Relaxed point defects in ReGe2 (I4/mmm)

Each is one defect in a periodic cell, named by the atoms that it adds and removes. Nearby atoms may have rearranged, and its site needn't be the most stable one. Unless it was free, the lattice is the bulk crystal's, which may come from another functional.

One Re vacancy (Ge32Re15), relaxed in r2SCAN:
47
Lattice="6.5775 6.5775 0 -6.5775 6.5775 0 0 -6.5775 8.2288" pbc="T T T"
Re -3.289 3.289 0
Re 3.289 3.289 0
Re 0 3.374 0
Re -3.204 6.578 0
Re 0 6.578 0
Re 3.204 6.578 0
Re 0 9.781 0
Ge -1.599 1.599 1.298
Ge 1.599 1.599 1.298
Ge -4.979 4.979 1.298
Ge 4.979 4.979 1.298
Ge -1.629 4.948 1.351
Ge 1.629 4.948 1.351
Ge -1.629 8.207 1.351
Ge 1.629 8.207 1.351
Ge 0 0 2.604
Ge -3.289 3.289 2.69
Ge 3.289 3.289 2.69
Ge 0 3.292 2.794
Ge -3.285 6.578 2.794
Ge 3.285 6.578 2.794
Ge 0 9.863 2.794
Ge 0 6.578 2.96
Re -4.831 1.747 4.07
Re 4.831 1.747 4.07
Re -1.747 4.831 4.07
Re 1.747 4.831 4.07
Re -1.747 1.747 4.159
Re 1.747 1.747 4.159
Re -4.831 4.831 4.159
Re 4.831 4.831 4.159
Ge 0 0 5.269
Ge 0 -3.285 5.434
Ge -3.285 0 5.434
Ge 3.285 0 5.434
Ge 0 3.285 5.434
Ge -3.289 3.289 5.538
Ge 3.289 3.289 5.538
Ge 0 6.578 5.625
Ge -1.629 -1.629 6.878
Ge 1.629 -1.629 6.878
Ge -4.979 1.599 6.931
Ge -1.629 1.629 6.878
Ge 1.629 1.629 6.878
Ge 4.979 1.599 6.931
Ge -1.599 4.979 6.931
Ge 1.599 4.979 6.931

One Ge vacancy (Ge31Re16), relaxed in r2SCAN:
47
Lattice="6.5775 6.5775 0 -6.5775 6.5775 0 0 -6.5775 8.2288" pbc="T T T"
Re 0 6.578 0.071
Ge -1.661 4.917 1.302
Ge 1.661 4.917 1.302
Ge -1.661 8.238 1.302
Ge 1.661 8.238 1.302
Ge -1.536 1.536 1.406
Ge 1.536 1.536 1.406
Ge -5.042 5.042 1.406
Ge 5.042 5.042 1.406
Ge -3.289 3.289 2.678
Ge 3.289 3.289 2.678
Ge 0 3.272 2.783
Ge -3.306 6.578 2.783
Ge 0 6.578 2.797
Ge 3.306 6.578 2.783
Ge 0 9.883 2.783
Ge 0 0 4.104
Re -4.889 1.689 4.103
Re 4.889 1.689 4.103
Re -1.814 1.814 4.103
Re 1.814 1.814 4.103
Re -4.764 4.764 4.103
Re 4.764 4.764 4.103
Re -1.689 4.889 4.103
Re 1.689 4.889 4.103
Ge 0 -3.272 5.423
Ge -3.272 0 5.423
Ge 3.272 0 5.423
Ge 0 3.272 5.423
Ge 0 6.578 5.409
Ge -3.289 3.289 5.529
Ge 3.289 3.289 5.529
Ge -1.536 -1.536 6.801
Ge 1.536 -1.536 6.801
Ge -1.536 1.536 6.801
Ge 1.536 1.536 6.801
Ge -4.917 1.661 6.905
Ge 4.917 1.661 6.905
Ge -1.661 4.917 6.905
Ge 1.661 4.917 6.905
Re 0 6.578 8.136
Re 0 -3.289 8.218
Re -3.289 0 8.218
Re 3.289 0 8.218
Re -3.289 3.289 8.218
Re 0 3.289 8.218
Re 3.289 3.289 8.218
